Relaxed crystal structures

MgF2 (Pa-3), relaxed in r2SCAN0:
{"group": "Pa-3", "cell": {"a": 4.902}, "sites": [["Mg", "4a", 0, 0, 0], ["F", "8c", 0.3403, 0.3403, 0.3403]]}

MgF2 (P42/mnm), relaxed in r2SCAN0:
{"group": "P4_2/mnm", "cell": {"a": 4.593, "c": 3.024}, "sites": [["Mg", "2a", 0, 0, 0], ["F", "4f", 0.3031, 0.3031, 0]]}

BeF2 (I41/a), relaxed in r2SCAN0:
{"group": "I4_1/a", "origin": 2, "cell": {"a": 9.323, "c": 9.223}, "sites": [["Be", "16f", 0.1729, 0.1127, 0.0994], ["F", "16f", 0.0271, 0.0705, 0.166], ["F", "16f", 0.1886, 0.0439, 0.9494]]}

BeF2 (P21/c), relaxed in r2SCAN0:
{"group": "P2_1/c", "cell": {"a": 8.059, "b": 4.722, "c": 9.453, "beta": 126.76}, "sites": [["Be", "4e", 0.875, 0.1595, 0.1575], ["Be", "4e", 0.6246, 0.2, 0.2829], ["F", "4e", 0.0609, 0.3484, 0.2904], ["F", "4e", 0.6898, 0.2256, 0.1602], ["F", "4e", 0.8094, 0.2134, 0.9703], ["F", "4e", 0.4373, 0.3925, 0.2158]]}

BeF2 (P42/nmc), relaxed in r2SCAN0:
{"group": "P4_2/nmc", "origin": 1, "cell": {"a": 6.777, "c": 6.221}, "sites": [["Be", "2a", 0, 0, 0], ["Be", "8g", 0, 0.2674, 0.3811], ["F", "8g", 0, 0.1795, 0.1528], ["F", "8f", 0.319, 0.319, 0], ["F", "4d", 0, 0.5, 0.3694]]}

BeF2 (C2/c), relaxed in r2SCAN0:
{"group": "C2/c", "cell": {"a": 9.466, "b": 13.433, "c": 4.722, "beta": 92.1}, "sites": [["Be", "4e", 0, 0.8429, 0.25], ["Be", "4e", 0, 0.2869, 0.25], ["Be", "8f", 0.2791, 0.0606, 0.7131], ["F", "8f", 0.8761, 0.9086, 0.3372], ["F", "8f", 0.6916, 0.0296, 0.4772], ["F", "8f", 0.6239, 0.1478, 0.8588], ["F", "8f", 0.9512, 0.7781, 0.9961]]}

BeF2 (Ia-3d), relaxed in r2SCAN0:
{"group": "Ia-3d", "cell": {"a": 9.398}, "sites": [["Be", "24c", 0.125, 0, 0.25], ["F", "48g", 0.125, 0.231, 0.019]]}

BeF2 (Ia-3d), relaxed in r2SCAN0:
{"group": "Ia-3d", "cell": {"a": 9.677}, "sites": [["Be", "24d", 0.375, 0, 0.25], ["F", "48g", 0.125, 0.2828, 0.9672]]}

BeF2 (P42/m), relaxed in r2SCAN0:
{"group": "P4_2/m", "cell": {"a": 6.765, "c": 7.911}, "sites": [["Be", "8k", 0.2857, 0.9801, 0.3127], ["F", "8k", 0.1772, 0.179, 0.2936], ["F", "4i", 0, 0.5, 0.2476], ["F", "4j", 0.2824, 0.9182, 0.5]]}

BeF2 (C2/c), relaxed in r2SCAN0:
{"group": "I2/a", "cell": {"a": 8.252, "b": 4.628, "c": 10.165, "beta": 90.17}, "sites": [["Be", "4e", 0.25, 0.9622, 0], ["Be", "8f", 0.0153, 0.2574, 0.1666], ["F", "8f", 0.9711, 0.0725, 0.2877], ["F", "8f", 0.177, 0.1549, 0.1084], ["F", "8f", 0.8822, 0.2294, 0.0612]]}

BeF2 (P42/mnm), relaxed in r2SCAN0:
{"group": "P4_2/mnm", "cell": {"a": 9.51, "c": 8.172}, "sites": [["Be", "16k", 0.1333, 0.3512, 0.3185], ["F", "16k", 0.1793, 0.4766, 0.2124], ["F", "8j", 0.2212, 0.2212, 0.2757], ["F", "8i", 0.1543, 0.3893, 0.5]]}
